Relaxed structures: Cmcm BaPd(010) on F-43m CdTe(110)

3 cells of BaPd(010) on 2 of CdTe(110), with [001] along [1-10]; the film is strained by +0.1% and −1.0% in the plane and +0.7% along its normal. The learned potential PET-MAD placed the film on the substrate, for up to three pairs of terminations. DFT then relaxed up to 6 Å on each side of the interface, with the rest of the substrate held and the rest of the film rigid, and the same atoms of each slab alone.

The strained slab of Cmcm BaPd(010) alone (12 Ba and 12 Pd atoms), relaxed in r2SCAN+rVV10:
24
Lattice="4.6152 0 0 0 13.0538 0 0 0 22.4" pbc="T T F"
Ba 0.548 4.04 6.583
Ba 0.546 8.395 6.583
Ba 0.547 12.747 6.582
Pd 2.846 1.863 7.565
Pd 2.849 6.215 7.569
Pd 2.846 10.562 7.564
Pd 0.539 1.868 9.082
Pd 0.542 6.212 9.085
Pd 0.539 10.572 9.079
Ba 2.852 4.042 9.916
Ba 2.854 8.391 9.911
Ba 2.852 12.74 9.912
Ba 0.542 1.86 12.486
Ba 0.542 6.211 12.486
Ba 0.542 10.562 12.486
Pd 2.852 4.041 13.324
Pd 2.852 8.393 13.324
Pd 2.852 12.744 13.324
Pd 0.546 4.032 14.838
Pd 0.546 8.384 14.838
Pd 0.546 12.735 14.838
Ba 2.856 1.86 15.818
Ba 2.856 6.212 15.818
Ba 2.856 10.563 15.818
